Relaxed structures: amorphous Sb39As7Te54

A learned potential made each cell by melting and quenching, and DFT then relaxed it at 0 K.

A cell of the glass, with its volume free (7 As, 39 Sb and 54 Te atoms), relaxed in r2SCAN+rVV10:
100
Lattice="15.0958 0 0 0 15.0958 0 0 0 15.0958" pbc="T T T"
Sb 6.267 4.045 0.316
Te 7.48 6.717 0.262
Te 5.459 0.899 0.509
Sb 13.888 8.48 0.524
Sb 6.069 12.098 0.562
Sb 12.255 14.404 0.684
Te 1.192 2.67 0.887
Te 3.578 8.483 0.879
Te 8.617 13.34 0.865
Te 12.413 11.055 1.045
Sb 2.014 5.587 1.198
Te 11.312 6.917 1.152
Te 8.946 2.663 1.337
Te 12.306 1.913 1.827
Sb 0.463 12.459 1.812
Sb 9.399 10.205 2.105
As 3.105 12.851 2.069
Te 4.671 4.554 2.664
Sb 5.446 7.34 2.725
As 14.711 2.11 2.852
Te 6.553 10.47 2.872
Te 0.77 7.449 3.013
Sb 3.019 0.253 3.068
Te 12.829 5.617 3.129
Sb 8.154 0.868 3.447
Te 11.543 13.293 3.84
As 9.14 12.173 3.911
Te 0.233 14.794 3.859
Te 8.254 5.197 4.183
Te 9.901 8.421 4.227
Sb 3.784 11.753 4.469
Sb 10.861 4.162 4.682
Sb 0.646 4.374 4.733
Te 3.491 7.691 4.841
As 7.108 2.924 4.92
Te 14.918 10.926 4.869
Te 10.484 0.489 5.081
Te 4.719 14.383 5.11
Te 2.738 2.798 5.787
Sb 13.411 7.351 5.9
Te 13.695 2.886 6.103
Sb 9.395 10.53 6.076
Te 5.968 7.568 6.343
Sb 12.57 11.195 6.437
Te 6.626 11.186 6.544
Sb 1.774 11.964 6.693
As 0.588 6.099 6.793
Sb 8.871 2.706 6.925
Sb 5.568 4.856 7.097
Sb 11.585 5.46 7.167
As 12.29 13.74 7.394
Te 9.24 7.084 7.631
Te 2.3 9.304 7.605
Te 0.561 0.195 7.913
As 14.675 4.282 8.138
Te 7.27 0.955 8.409
Te 13.122 9.058 8.369
Sb 1.807 2.763 8.61
Sb 9.947 13.149 8.587
Sb 7.965 4.772 8.777
Te 4.087 13.212 8.844
Te 11.717 2.06 9.018
Te 3.631 5.452 9.147
Te 7.043 10.552 9.242
Sb 4.962 8.393 9.32
Sb 13.461 14.622 9.644
Sb 0.647 9.368 9.926
Sb 9.462 0.493 10.223
Te 0.32 6.506 10.417
Sb 2.068 14.444 10.455
Sb 9.618 8.332 10.616
Te 11.167 11.592 10.586
Te 0.077 12.382 10.624
Te 11.051 5.88 10.882
Sb 13.287 3.554 10.972
Te 7.029 7.176 11.147
Te 4.918 1.374 11.171
Sb 5.53 4.189 11.151
Sb 5.121 11.988 11.209
Te 3.369 9.612 11.531
Te 0.494 2.068 11.575
Te 7.54 13.848 11.838
Te 8.157 3.198 12.468
Sb 1.781 6.96 12.748
Te 12.925 8.774 12.812
Sb 9.77 12.42 12.998
Te 11.134 15.017 13.138
Te 3.229 13.402 13.169
Te 3.849 4.737 13.494
Sb 10.205 5.049 13.457
Te 10.233 8.9 13.54
Sb 13.716 11.642 13.488
Sb 3.463 1.143 13.582
Te 12.304 3.13 13.568
Te 7.001 10.3 13.582
Sb 5.411 7.898 13.775
Sb 8.147 0.745 14.296
Te 14.905 5.833 14.359
Te 0.959 10.419 14.529
Te 14.955 14.314 14.757

A cell of the glass, with its volume free (7 As, 39 Sb and 54 Te atoms), relaxed in r2SCAN+rVV10:
100
Lattice="15.0154 0 0 0 15.0154 0 0 0 15.0154" pbc="T T T"
Te 12.175 11.636 0.127
As 2.766 6.297 0.222
Sb 6.56 10.922 0.245
Te 13.554 7.229 0.705
As 4.611 4.73 0.767
Te 9.591 8.778 0.78
Te 4.301 12.545 0.91
As 8.486 13.646 0.955
Te 0.849 10.728 1.596
Sb 3.244 2.186 1.651
Te 10.569 0.035 1.906
Te 13.503 1.987 1.912
Te 10.331 4.692 1.87
Te 6.427 6.19 1.98
Sb 14.634 13.311 2.022
Te 5.86 1.128 2.389
Sb 15.008 4.596 2.648
Sb 3.729 10.272 2.617
Te 2.4 6.717 2.768
Sb 11.413 7.583 2.926
Te 6.709 10.027 2.956
Te 2.019 14.621 3.045
Sb 7.194 13.115 3.419
Sb 9.105 1.922 3.502
Sb 15.007 8.866 3.589
Te 12.491 10.15 3.688
Te 9.723 11.786 3.847
Te 1.803 3.502 4.545
Te 8.991 7.653 4.715
Sb 0.408 1.034 4.915
Te 11.551 2.288 4.904
Te 13.129 5.907 4.94
Te 3.142 11.595 5.113
Te 6.029 3.693 5.21
Sb 11.128 13.831 5.347
Te 14.03 12.92 5.403
Te 8.215 0.027 5.468
Sb 4.878 8.105 5.612
Sb 10.611 4.865 5.673
Sb 1.116 9.941 6.077
Sb 9.669 9.864 6.453
Te 4.642 14.823 6.505
Sb 6.763 6.028 6.577
Te 2.401 7.403 6.697
Te 6.971 11.295 6.654
Te 12.594 8.798 6.939
Sb 1.941 0.262 7.296
Sb 5.485 2.391 7.816
Te 12.844 1.131 7.874
As 5.69 9.369 7.884
Sb 13.388 11.495 7.924
Te 10.74 12.563 7.939
Te 2.32 2.969 8.12
Te 8.441 2.202 8.299
Sb 13.847 3.912 8.326
Te 11.128 4.874 8.502
As 3.717 10.683 8.56
Te 8.967 8.404 8.906
As 7.431 12.681 8.963
Te 5.443 5.384 9.066
Te 14.805 6.732 9.453
Sb 11.884 7.739 9.544
Sb 4.76 13.102 9.466
Te 14.517 14.359 9.504
Sb 10.473 0.448 9.807
Sb 0.417 9.717 10.324
Sb 7.916 5.632 10.457
Te 3.491 9.008 10.612
Sb 7.183 10.509 10.597
Te 12.555 10.356 10.707
Te 5.081 1.319 10.795
Sb 2.434 2.371 10.927
Te 1.438 12.458 10.932
Te 14.154 3.114 11.001
Sb 8.1 2.765 11.123
As 10.796 2.749 11.259
Te 2.779 5.163 11.528
Te 8.234 14.496 11.494
Te 12.61 14.236 11.745
Sb 14.984 5.681 12.084
Te 5.455 12.345 12.235
Te 6.528 6.759 12.64
Te 9.242 10.622 12.564
Te 10.927 6.11 12.688
Te 0.422 8.92 13.038
Sb 3.175 10.649 12.985
Sb 14.177 12.087 13.074
Sb 5.289 3.964 13.287
Sb 10.068 13.19 13.393
Te 10.976 1.892 13.743
Te 3.684 1.366 13.97
Sb 11.848 8.762 13.957
Sb 14.053 1.501 14.201
Te 7.854 2.861 14.34
Sb 0.683 14.106 14.484
Te 4.692 8.778 14.683
Sb 6.586 0.302 14.808
Sb 12.255 4.652 14.788
Te 1.178 4.101 14.991
Sb 8.55 6.14 15.008

A cell of the glass, with its volume free (7 As, 39 Sb and 54 Te atoms), relaxed in r2SCAN+rVV10:
100
Lattice="15.0502 0 0 0 15.0502 0 0 0 15.0502" pbc="T T T"
Te 12.313 1.542 0.463
Te 8.753 5.06 0.601
Te 6.425 9.949 0.599
Te 2.081 11.619 0.797
Sb 1.58 2.926 0.962
Te 13.182 12.658 1.091
Sb 2.959 7.506 1.563
Sb 7.198 13.039 1.718
Te 14.578 8.913 1.833
Sb 2.535 14.518 1.81
Sb 13.118 5.477 1.863
Sb 11.134 14.451 1.949
Te 5.436 6.165 2.069
Sb 12.03 10.065 2.309
Te 7.831 0.737 2.456
Sb 7.397 8.194 2.536
As 13.055 2.877 2.603
Sb 3.843 10.158 2.61
Te 3.935 2.179 2.835
Te 10.675 3.745 3.311
Te 0.232 14.967 3.418
Te 9.243 11.849 3.453
Te 5.066 13.142 3.66
Te 11.21 7.663 4.238
As 12.126 0.244 4.338
Te 7.19 3.689 4.293
Te 2.037 5.487 4.345
Sb 14.358 6.425 4.379
Sb 5.902 0.851 4.626
Te 1.698 10 4.625
Sb 9.804 1.536 4.926
Te 5.986 9.048 4.884
Te 13.196 11.296 4.944
Sb 2.133 2.653 5.009
Sb 7.159 11.675 5.527
Sb 5.308 5.211 5.732
Sb 0.678 13.226 5.808
Sb 11.336 13.22 5.838
Te 13.423 4.319 6.097
Sb 9.653 5.32 6.181
Te 3.002 14.776 6.375
Sb 11.86 9.109 6.597
As 3.232 10.452 6.723
Te 7.816 14.585 6.859
Te 4.218 2.927 6.981
Te 9.163 10.499 7.233
Te 10.411 2.806 7.488
Te 14.575 8.206 7.489
Te 13.545 14.52 7.521
Te 7.25 5.663 7.806
Sb 3.565 8.005 7.916
Sb 0.341 2.485 8.137
Sb 6.424 8.692 8.331
Te 10.648 6.854 8.411
Te 1.472 11.543 8.351
Te 5.578 11.569 8.362
Sb 7.644 1.845 8.533
Sb 13.431 5.744 8.631
Te 1.389 5.068 8.76
As 12.548 10.962 9.116
Sb 9.52 12.652 9.093
Sb 3.368 14.005 9.218
Te 13.2 2.814 9.968
As 14.217 9.334 9.996
Sb 14.102 13.04 10.041
Te 1.21 0.615 10.192
Te 5.182 1.21 10.241
Te 4.789 5.418 10.3
As 7.082 12.607 10.304
Te 9.45 0.632 10.37
Sb 8.762 4.458 10.533
Te 3.063 9.101 10.492
Te 10.595 10.604 10.838
Te 12.568 7.661 11.194
Sb 5.926 8.214 11.181
Sb 2.123 4.553 11.549
Te 8.796 7.007 11.797
Te 12.521 14.341 11.934
Te 2.431 12.985 12.05
Sb 6.318 3.943 12.143
Sb 1.501 7.346 12.245
Te 7.236 10.792 12.157
Sb 7.208 0.007 12.26
Te 10.413 2.932 12.422
Te 14.322 3.896 12.392
Te 14.476 10.872 12.873
Sb 2.999 0.783 13.051
Sb 11.9 11.97 13.495
Sb 6.907 6.318 13.895
Te 3.596 8.248 13.931
Sb 13.605 8.343 14.018
Sb 4.244 11.943 13.957
Te 11.06 5.156 14.112
Te 9.264 13.91 14.113
Te 3.733 3.599 14.285
Sb 8.628 1.603 14.43
Te 5.111 14.613 14.702
Te 10.962 8.977 14.756
As 1.009 0.572 14.864
Te 0.189 5.354 15.011

A cell of the glass, with its volume free (7 As, 39 Sb and 54 Te atoms), relaxed in r2SCAN+rVV10:
100
Lattice="15.1477 0 0 0 15.1477 0 0 0 15.1477" pbc="T T T"
Sb 12.669 5.871 0.099
Te 2.325 8.455 0.252
Te 10.179 10.018 0.523
Te 10.66 1.473 0.748
Sb 7.341 4.437 0.752
As 1.386 5.172 0.847
Sb 13.491 1.975 0.937
Te 15.1 11.325 0.951
Te 1.636 2.557 1.082
Sb 3.885 6.173 1.188
Te 4.212 0.445 1.327
Sb 0.773 13.973 1.366
As 5.899 13.587 1.548
Te 4.392 11.432 1.641
Sb 12.065 12.446 1.715
Te 7.122 7.615 1.777
Sb 8.132 11.085 2.307
Te 13.821 8.226 2.567
Te 5.292 3.747 2.681
Te 12.945 4.343 2.788
Te 9.266 4.302 2.879
Te 13.647 14.668 2.975
Te 9.703 13.273 3.146
Sb 0.389 5.355 3.383
Sb 0.879 9.821 3.474
Sb 9.124 8.685 3.588
As 6.585 14.371 3.835
Sb 6.579 5.929 4.13
Te 4.094 7.402 4.153
Te 0.947 2.713 4.375
Sb 3.87 11.146 4.373
Te 2.095 13.37 4.398
Sb 12.049 7.518 4.679
Te 10.85 0.921 4.8
Sb 8.441 2.465 4.928
Te 4.834 0.901 5.043
Te 6.491 12.138 5.15
Sb 14.967 11.841 5.253
Te 11.802 10.192 5.527
Te 0.941 8.047 5.924
Te 7.837 8.514 6.102
Sb 2.692 3.485 6.448
Te 13.749 4.665 6.547
Te 9.731 4.45 6.579
Sb 3.426 6.37 6.698
Te 5.772 4.403 6.804
Sb 9.813 13.749 6.831
Sb 12.71 1.596 6.917
As 13.277 7.181 7.074
As 4.137 14.812 7.275
Te 12.577 13.901 7.436
Te 1.56 0.232 7.454
Sb 0.861 10.329 7.629
Te 3.622 10.723 7.826
As 11.017 6.702 8.026
Sb 10.298 9.327 8.014
Te 8.6 0.866 8.065
Sb 7.692 5.81 8.394
Sb 0.655 4.152 8.487
Sb 5.328 1.574 8.86
Sb 10.73 2.507 8.863
Sb 6.467 9.555 9.388
Te 0.913 6.762 9.5
Te 12.886 9.762 9.532
Te 9.138 12.33 9.478
Te 14.226 2.211 10.077
Te 5.22 7.087 10.07
Te 15.117 13.123 10.144
Sb 1.499 0.653 10.275
Te 3.392 2.993 10.32
Te 11.918 5.818 10.338
Sb 12.18 12.708 10.312
Te 5.678 14.394 10.5
Te 8.806 8.416 10.566
Te 7.715 4.043 10.677
Sb 3.453 11.892 10.692
Te 11.76 0.53 11.084
Sb 8.494 14.634 11.104
Te 1.564 9.894 11.496
As 5.926 11.111 11.503
Sb 11.859 8.271 11.719
Sb 0.866 5.906 12.206
Sb 7.016 6.388 12.241
Sb 3.166 7.655 12.838
Sb 0.15 12.162 12.858
Te 12.252 11.47 12.988
Sb 8.848 10.701 13.226
Te 14.277 7.888 13.279
Te 2.123 2.321 13.468
Sb 10.204 2.926 13.469
Te 2.946 13.079 13.527
Sb 4.284 0.474 13.632
Te 13.448 3.734 13.646
Te 4.658 5.108 13.609
Te 6.129 9.567 13.611
Te 8.255 13.434 13.778
Te 7.481 2.167 14.086
Te 14.367 14.892 14.12
Te 9.902 5.687 14.354
Sb 11.565 13.98 14.375

A cell of the glass, with its volume free (7 As, 39 Sb and 54 Te atoms), relaxed in r2SCAN+rVV10:
100
Lattice="15.1406 0 0 0 15.1406 0 0 0 15.1406" pbc="T T T"
Te 13.215 3.87 0.01
Te 10.188 9.665 0.088
Sb 11.433 1.687 0.348
As 2.266 2.763 0.498
Sb 7.556 1.643 0.975
Sb 14.503 9.088 1.137
Te 9.475 3.765 1.183
Sb 8.531 11.742 1.158
Te 7.463 6.943 1.515
Te 0.579 6.515 1.589
Te 1.507 14.573 1.72
Te 3.896 8.619 1.753
Sb 3.059 11.39 1.951
Te 12.132 12.864 1.966
Sb 10.566 7.345 2.487
Te 9.081 0.132 2.928
Sb 1.479 3.408 2.93
Sb 6.505 9.219 2.917
Te 5.797 2.344 3.05
Te 3.82 5.019 3.348
Te 0.77 10.659 3.434
Sb 14.561 13.522 3.388
Te 6.464 13.55 3.64
Sb 2.223 7.416 3.732
Te 13.095 8.264 3.683
Te 2.422 0.9 3.89
Te 13.061 0.91 3.939
As 9.374 9.323 3.894
Sb 7.792 4.155 4.023
Te 10.951 5.247 4.445
As 9.642 2.205 4.475
Te 4.299 11.898 4.489
Sb 11.695 10.533 4.791
As 6.114 7.608 5.018
Sb 13.955 3.328 5.187
Te 9.798 12.971 5.834
Te 8.458 8.284 6.111
Te 4.314 9.13 6.234
Sb 1.225 13.694 6.177
As 13.885 12.521 6.319
Sb 6.797 14.283 6.41
Te 14.55 6.505 6.599
Te 8.529 1.518 6.843
Te 1.176 2.712 6.819
Sb 12.072 14.479 6.887
Te 4.386 0.573 7.047
Sb 7.476 4.166 7.017
Sb 11.751 5.924 7.141
Te 3.41 6.487 7.087
Sb 4.622 3.571 7.277
Te 12.169 3.13 7.378
Te 11.411 9.31 7.365
Sb 0.023 0.433 8.039
Te 2.24 11.779 7.974
Sb 6.365 11.797 8.275
Sb 9.59 11.617 8.419
As 13.859 12.148 8.75
Sb 0.032 5.026 8.988
Sb 14.069 9.36 9.003
Te 6.922 6.996 9.08
As 11.74 13.165 9.302
Sb 4.074 13.57 9.367
Te 7.976 13.714 9.673
Te 9.775 4.233 9.796
Sb 2.547 6.466 9.823
Te 4.045 3.705 10.052
Te 1.646 9.218 10.126
Te 1.63 0.073 10.339
Sb 5.771 9.628 10.28
Te 13.244 6.627 10.375
Sb 9.445 7.14 10.395
Te 13.862 2.412 10.813
Te 5.805 0.624 11.176
Sb 0.08 12.742 11.194
Te 8.278 10.084 11.452
Sb 6.297 5.206 11.573
Te 13.142 10.258 11.58
Te 4.031 11.834 11.791
Sb 12.914 14.827 11.777
Sb 11.76 4 11.902
Sb 14.872 8.017 12.533
Te 1.296 5.26 12.714
Te 10.347 1.664 12.818
Te 4.971 7.48 12.761
Te 10.975 12.535 12.802
Sb 6.251 13.375 12.827
Te 8.968 6.114 13.006
Sb 3.956 1.58 13.117
Sb 0.233 2.603 13.778
Sb 7.506 8.486 13.979
Te 5.531 3.758 14.111
Te 1.529 9.888 14.224
Te 0.372 12.54 14.215
Te 13.927 0.025 14.433
Te 12.847 7.431 14.459
Te 9.321 13.906 14.53
Sb 12.746 11.274 14.827
Te 4.741 14.695 14.905
Sb 3.05 5.26 15.023
Te 6.076 11.073 15.037
